Relaxed structures: P42/mnm FeGa3(001) on I4/mcm KN3(001)

1 cell of FeGa3(001) on 1 of KN3(001), with [010] along [010]; the film is strained by −1.8% and −1.8% in the plane and +2.1% along its normal. The learned potential PET-MAD placed the film on the substrate, for up to three pairs of terminations. DFT then relaxed up to 6 Å on each side of the interface, with the rest of the substrate held and the rest of the film rigid, and the same atoms of each slab alone.

The interface (14 Fe, 42 Ga, 12 K and 36 N atoms), relaxed in r2SCAN+rVV10:
104
Lattice="6.0584 0 0 0 6.0584 0 0 0 60.48" pbc="T T F"
N 0.84 2.202 7.934
N 0.008 3.033 7.926
N 5.23 3.86 7.92
K 6.056 0.003 9.346
K 3.036 3.035 9.35
N 2.201 0.833 11.146
N 5.229 2.196 11.061
N 6.057 3.029 11.057
N 0.827 3.861 11.057
N 3.862 5.228 11.14
N 3.033 0.002 11.151
K 0 0.005 12.863
K 3.028 3.033 12.864
N 3.029 0 14.606
N 3.865 0.836 14.606
N 0.836 2.193 14.606
N 0 3.029 14.606
N 5.223 3.865 14.606
N 2.193 5.223 14.606
K 0 0 16.333
K 3.029 3.029 16.333
N 3.029 0 18.06
N 2.193 0.836 18.06
N 5.223 2.193 18.06
N 0 3.029 18.06
N 0.836 3.865 18.06
N 3.865 5.223 18.06
K 0 0 19.787
K 3.029 3.029 19.787
N 3.029 0 21.513
N 3.865 0.836 21.513
N 0.836 2.193 21.513
N 0 3.029 21.513
N 5.223 3.865 21.513
N 2.193 5.223 21.513
K 3.034 3.023 23.264
K 0 6.053 23.265
N 2.201 0.809 24.993
N 5.242 2.193 24.996
N 0.014 3.028 24.995
N 0.843 3.862 25
N 3.87 5.21 25.016
N 3.035 6.038 25
K 0.015 0.035 26.8
K 3.054 2.99 26.773
N 3.702 0.697 27.95
N 2.93 5.909 28.096
N 2.138 5.028 28.239
Ga 0.089 2.24 29.927
Ga 1.1 4.577 30.019
Ga 4.746 4.254 31.091
Ga 2.173 1.152 31.154
Fe 0.03 0.231 31.264
Fe 4.303 2 31.393
Ga 4.164 0.128 32.819
Ga 0.037 2.14 32.903
Ga 3.052 3.189 33.019
Ga 1.14 5.112 33.03
Ga 2.13 1.13 34.595
Fe 1.16 3.209 34.602
Ga 5.134 4.174 34.599
Fe 3.052 5.101 34.596
Ga 3.057 3.218 36.171
Ga 1.157 5.109 36.156
Ga 4.201 0.176 36.333
Ga 0.025 2.073 36.327
Fe 0.029 0.18 37.9
Ga 2.115 1.123 37.893
Fe 4.198 2.074 37.896
Ga 5.153 4.151 37.895
Ga 4.202 0.177 39.464
Ga 0.035 2.072 39.46
Ga 3.063 3.218 39.624
Ga 1.163 5.102 39.636
Ga 2.121 1.132 41.193
Fe 1.165 3.212 41.193
Ga 5.14 4.157 41.192
Fe 3.061 5.102 41.194
Ga 1.157 5.109 42.75
Ga 3.057 3.218 42.764
Ga 4.201 0.176 42.926
Ga 0.025 2.073 42.921
Fe 0.029 0.18 44.493
Ga 2.115 1.123 44.486
Fe 4.198 2.074 44.489
Ga 5.153 4.151 44.488
Ga 4.202 0.177 46.057
Ga 0.035 2.072 46.053
Ga 3.063 3.218 46.217
Ga 1.163 5.102 46.229
Ga 2.121 1.126 47.798
Fe 1.177 3.222 47.79
Ga 5.132 4.142 47.805
Fe 3.049 5.09 47.782
Ga 3.066 3.186 49.398
Ga 1.123 5.098 49.382
Ga 4.188 0.171 49.49
Ga 0.098 2.119 49.529
Fe 6.007 0.275 50.997
Fe 4.229 2.065 51.123
Ga 2.248 0.606 51.313
Ga 5.092 4.25 51.347
Ga 2.498 3.01 52.331
Ga 0.123 2.078 52.513

The strained slab of P42/mnm FeGa3(001) alone (14 Fe and 42 Ga atoms), relaxed in r2SCAN+rVV10:
56
Lattice="6.0584 0 0 0 6.0584 0 0 0 35.84" pbc="T T F"
Ga 0.03 2.188 6.626
Ga 0.955 4.548 6.738
Ga 2.189 1.119 7.811
Ga 4.694 4.255 7.88
Fe 0.024 0.221 7.979
Fe 4.298 2 8.139
Ga 4.148 0.146 9.559
Ga 0.05 2.134 9.627
Ga 1.152 5.111 9.74
Ga 3.044 3.176 9.753
Ga 2.125 1.128 11.323
Fe 1.163 3.21 11.328
Ga 5.137 4.177 11.313
Fe 3.05 5.1 11.328
Ga 3.058 3.219 12.896
Ga 1.159 5.11 12.882
Ga 4.202 0.177 13.058
Ga 0.026 2.074 13.053
Fe 0.031 0.181 14.625
Ga 2.117 1.124 14.618
Fe 4.199 2.075 14.621
Ga 5.154 4.153 14.62
Ga 4.203 0.178 16.189
Ga 0.037 2.074 16.185
Ga 3.065 3.219 16.349
Ga 1.164 5.103 16.361
Ga 2.122 1.133 17.918
Fe 1.167 3.213 17.919
Ga 5.141 4.158 17.918
Fe 3.062 5.103 17.92
Ga 3.058 3.219 19.489
Ga 1.159 5.11 19.475
Ga 0.026 2.074 19.646
Ga 4.202 0.177 19.651
Fe 0.031 0.181 21.218
Ga 2.117 1.124 21.212
Fe 4.199 2.075 21.214
Ga 5.154 4.153 21.214
Ga 4.203 0.178 22.782
Ga 0.037 2.074 22.778
Ga 3.065 3.219 22.942
Ga 1.164 5.103 22.954
Ga 2.123 1.128 24.524
Fe 1.179 3.223 24.515
Ga 5.134 4.143 24.53
Fe 3.051 5.092 24.507
Ga 3.068 3.187 26.123
Ga 1.125 5.099 26.107
Ga 4.19 0.172 26.215
Ga 0.099 2.12 26.255
Fe 6.009 0.276 27.723
Fe 4.23 2.066 27.849
Ga 2.249 0.607 28.038
Ga 5.093 4.252 28.073
Ga 2.499 3.011 29.056
Ga 0.125 2.08 29.238

The interface (14 Fe, 42 Ga, 12 K and 36 N atoms), relaxed in r2SCAN+rVV10:
104
Lattice="6.0584 0 0 0 6.0584 0 0 0 60.48" pbc="T T F"
N 0.84 2.202 7.72
N 0.008 3.033 7.712
N 5.23 3.86 7.706
K 6.056 0.003 9.132
K 3.036 3.035 9.135
N 5.229 2.196 10.847
N 6.057 3.029 10.843
N 0.827 3.861 10.843
N 3.033 0.002 10.937
N 2.201 0.833 10.932
N 3.862 5.228 10.926
K 0 0.005 12.648
K 3.028 3.033 12.65
N 3.029 0 14.392
N 3.865 0.836 14.392
N 0.836 2.193 14.392
N 0 3.029 14.392
N 5.223 3.865 14.392
N 2.193 5.223 14.392
K 0 0 16.119
K 3.029 3.029 16.119
N 3.029 0 17.846
N 2.193 0.836 17.846
N 5.223 2.193 17.846
N 0 3.029 17.846
N 0.836 3.865 17.846
N 3.865 5.223 17.846
K 0 0 19.573
K 3.029 3.029 19.573
N 3.029 0 21.299
N 3.865 0.836 21.299
N 0.836 2.193 21.299
N 0 3.029 21.299
N 5.223 3.865 21.299
N 2.193 5.223 21.299
K 3.023 3.018 23.028
K 6.049 6.052 23.026
N 6.05 3.021 24.747
N 0.823 3.851 24.743
N 2.175 0.81 24.755
N 5.218 2.189 24.76
N 3.838 5.205 24.753
N 3.006 6.036 24.753
K 6.008 0.019 26.522
K 3.051 2.979 26.533
N 3.686 0.649 27.718
N 2.868 5.896 27.807
N 2.023 5.06 27.931
Ga 5.79 2.832 29.715
Ga 1.462 4.553 29.938
Ga 0.711 0.851 30.966
Ga 3.812 3.807 30.976
Fe 4.503 1.542 31.312
Fe 2.844 5.941 31.315
Ga 2.67 1.773 32.789
Ga 4.739 5.771 32.788
Ga 5.757 2.792 32.954
Ga 1.646 4.747 33.003
Ga 0.661 0.731 34.564
Fe 1.601 2.818 34.555
Ga 3.692 3.758 34.554
Fe 5.778 4.699 34.555
Ga 5.763 2.806 36.111
Ga 1.604 4.697 36.125
Ga 2.748 1.681 36.287
Ga 4.631 5.842 36.282
Ga 0.663 0.734 37.847
Ga 3.7 3.764 37.85
Fe 4.635 1.677 37.854
Fe 2.745 5.841 37.85
Ga 2.749 1.68 39.418
Ga 4.641 5.843 39.414
Ga 5.768 2.813 39.59
Ga 1.61 4.697 39.578
Ga 0.668 0.725 41.147
Fe 1.608 2.813 41.149
Ga 3.687 3.758 41.147
Fe 5.771 4.703 41.148
Ga 5.763 2.806 42.704
Ga 1.604 4.697 42.718
Ga 2.748 1.681 42.881
Ga 4.631 5.842 42.875
Ga 0.663 0.734 44.441
Fe 4.635 1.677 44.447
Ga 3.7 3.764 44.443
Fe 2.745 5.841 44.443
Ga 2.749 1.68 46.012
Ga 4.641 5.843 46.008
Ga 5.768 2.813 46.183
Ga 1.61 4.697 46.172
Ga 0.66 0.729 47.739
Fe 1.596 2.823 47.744
Ga 3.688 3.759 47.746
Fe 5.784 4.692 47.746
Ga 5.75 2.789 49.337
Ga 1.626 4.728 49.338
Ga 2.684 1.738 49.491
Ga 4.701 5.781 49.496
Fe 4.542 1.584 51.019
Fe 2.838 5.939 51.016
Ga 0.662 0.734 51.23
Ga 3.689 3.762 51.237
Ga 5.841 2.886 52.447
Ga 1.531 4.63 52.438

The strained slab of P42/mnm FeGa3(001) alone (14 Fe and 42 Ga atoms), relaxed in r2SCAN+rVV10:
56
Lattice="6.0584 0 0 0 6.0584 0 0 0 35.84" pbc="T T F"
Ga 5.788 2.826 6.668
Ga 1.456 4.551 6.666
Ga 0.588 0.657 7.775
Ga 3.622 3.691 7.777
Fe 4.46 1.502 8.064
Fe 2.779 5.879 8.064
Ga 2.581 1.698 9.541
Ga 4.655 5.686 9.544
Ga 5.683 2.723 9.746
Ga 1.555 4.658 9.746
Ga 0.595 0.659 11.335
Fe 1.531 2.749 11.325
Ga 3.617 3.693 11.326
Fe 5.706 4.633 11.325
Ga 5.693 2.74 12.881
Ga 1.534 4.631 12.895
Ga 2.679 1.615 13.057
Ga 4.561 5.777 13.052
Ga 0.593 0.668 14.618
Fe 4.566 1.611 14.624
Ga 3.631 3.698 14.62
Fe 2.676 5.776 14.62
Ga 2.679 1.614 16.189
Ga 4.571 5.777 16.184
Ga 1.541 4.631 16.349
Ga 5.699 2.747 16.36
Ga 0.599 0.659 17.917
Fe 1.539 2.748 17.919
Ga 3.618 3.692 17.917
Fe 5.702 4.637 17.918
Ga 5.693 2.74 19.474
Ga 1.534 4.631 19.489
Ga 4.561 5.777 19.646
Ga 2.679 1.615 19.651
Ga 0.593 0.668 21.211
Fe 4.566 1.611 21.218
Ga 3.631 3.698 21.213
Fe 2.676 5.776 21.214
Ga 2.679 1.614 22.782
Ga 4.571 5.777 22.778
Ga 1.541 4.631 22.942
Ga 5.699 2.747 22.954
Ga 0.591 0.663 24.509
Fe 1.527 2.757 24.515
Ga 3.619 3.693 24.517
Fe 5.715 4.627 24.516
Ga 5.68 2.724 26.107
Ga 1.556 4.662 26.109
Ga 2.615 1.672 26.261
Ga 4.631 5.715 26.267
Fe 4.473 1.519 27.789
Fe 2.769 5.874 27.786
Ga 0.592 0.668 28.001
Ga 3.62 3.697 28.007
Ga 5.772 2.821 29.217
Ga 1.461 4.564 29.208
